Relaxed surfaces of CTm2S2Mg (P-3m1)

Miller indices refer to the conventional cell with roughly a = 3.6 Å, c = 9.2 Å. A slab's termination, or an adsorbate's site, needn't be the most stable one. Unless it was free, the lattice is the bulk crystal's, which may come from another functional.

A (01-12) slab (5 C, 5 Mg, 10 S and 10 Tm atoms), relaxed in r2SCAN+rVV10:
30
Lattice="3.6388 0 0 0 11.1661 0 0 0 25.9735" pbc="T T F"
S 1.819 1.931 7.641
S 1.819 5.596 7.644
Mg 0 3.755 7.84
Tm 0 7.775 7.798
C 1.819 9.336 7.997
Tm 0 11.021 7.986
S 0 3.762 10.347
Mg 1.819 5.566 10.279
Tm 1.819 9.504 10.316
C 0 0.019 10.401
S 0 7.375 10.416
Tm 1.819 1.666 10.5
Tm 0 0.124 12.853
S 1.819 5.544 12.916
C 1.819 1.779 12.987
Mg 0 7.362 12.987
Tm 0 3.433 13.121
S 1.819 9.18 13.058
Tm 1.819 1.892 15.474
C 0 3.538 15.573
S 0 7.348 15.557
S 0 10.962 15.627
Tm 1.819 5.22 15.657
Mg 1.819 9.157 15.695
Tm 0 3.703 17.988
C 1.819 5.388 17.977
Mg 0 10.969 18.133
Tm 0 6.948 18.175
S 1.819 1.626 18.332
S 1.819 9.127 18.33

A (01-13) slab (10 C, 10 Mg, 20 S and 20 Tm atoms), relaxed in r2SCAN+rVV10 with the first 24 atoms held:
60
Lattice="7.2777 0 0 -1.8194 13.2036 0 0 0 26.2995" pbc="T T F"
Tm 1.819 1.659 11.084
Tm 5.458 1.659 11.084
C 0 0 11.28
C 3.639 0 11.28
Tm 0 11.545 11.477
Tm 3.639 11.545 11.477
S 1.819 9.519 12.05
S 5.458 9.519 12.05
Mg 0 7.73 12.38
Mg 3.639 7.73 12.38
S 1.819 5.941 12.711
S 5.458 5.941 12.711
Tm 0 3.915 13.284
Tm 3.639 3.915 13.284
C 1.819 2.256 13.48
C 5.458 2.256 13.48
Tm 0 0.598 13.677
Tm 3.639 0.598 13.677
S 0 11.776 14.25
S 3.639 11.776 14.25
Mg 1.819 9.986 14.58
Mg 5.458 9.986 14.58
S 0 8.197 14.91
S 3.639 8.197 14.91
S 1.82 4.607 7.391
S 5.459 1.457 8.125
Mg 0.219 2.949 8.09
Mg 3.421 2.948 8.09
S 1.82 1.121 8.228
Tm 1.838 12.538 8.937
Tm 5.438 12.542 8.938
C 0.003 10.909 9.263
C 3.637 10.929 9.258
Tm 1.811 9.337 9.392
Tm 5.467 9.345 9.387
Mg 1.822 5.493 9.717
S -0.019 7.267 9.729
S 3.659 7.272 9.727
Mg 5.457 5.587 10.28
S -0.025 3.706 10.459
S 3.664 3.706 10.459
Tm 1.819 6.116 15.448
Tm 5.458 6.148 15.407
C 0.013 4.49 15.685
C 3.625 4.49 15.685
Tm 1.82 2.786 15.811
Tm 5.458 2.821 16.036
S 0.027 0.824 16.5
S 3.612 0.823 16.501
Mg -0.002 12.243 16.696
Mg 3.641 12.267 16.703
S 1.822 10.501 17.234
S 5.455 10.503 17.251
Tm 0.003 8.412 17.53
Tm 3.636 8.411 17.53
C 5.458 6.846 17.625
C 1.819 6.795 17.708
Tm -0.096 5.239 18.001
Tm 3.735 5.239 18.001
S 5.458 3.425 18.709

A (01-12) slab (7 C, 7 Mg, 14 S and 14 Tm atoms), relaxed in r2SCAN+rVV10 with the first 18 atoms held:
42
Lattice="3.6388 0 0 0 11.1661 0 0 0 31.1762" pbc="T T F"
Tm 0 0.114 12.853
C 1.819 1.779 12.987
S 1.819 5.543 12.958
Mg 0 7.362 12.987
S 1.819 9.181 13.015
Tm 0 3.444 13.121
Tm 1.819 1.893 15.454
C 0 3.558 15.588
S 0 7.321 15.559
Mg 1.819 9.141 15.588
S 0 10.96 15.617
Tm 1.819 5.222 15.722
Tm 0 3.671 18.055
S 1.819 1.572 18.218
C 1.819 5.336 18.189
S 1.819 9.1 18.161
Mg 0 10.919 18.189
Tm 0 7.001 18.324
S 1.819 1.934 7.638
S 1.819 5.593 7.647
Mg 0 3.755 7.843
Tm 0 7.769 7.791
C 1.819 9.332 7.982
Tm 0 11.021 7.975
S 0 3.761 10.349
Mg 1.819 5.565 10.297
Tm 1.819 9.502 10.296
C 0 0.018 10.39
S 0 7.369 10.413
Tm 1.819 1.663 10.499
Tm 1.819 5.453 20.678
S 0 3.354 20.827
C 0 7.097 20.787
S 0 10.912 20.763
Mg 1.819 1.55 20.879
Tm 1.819 8.779 20.88
Tm 0 7.26 23.202
C 1.819 8.949 23.194
Mg 0 3.36 23.333
Tm 0 10.512 23.386
S 1.819 1.522 23.529
S 1.819 5.181 23.538
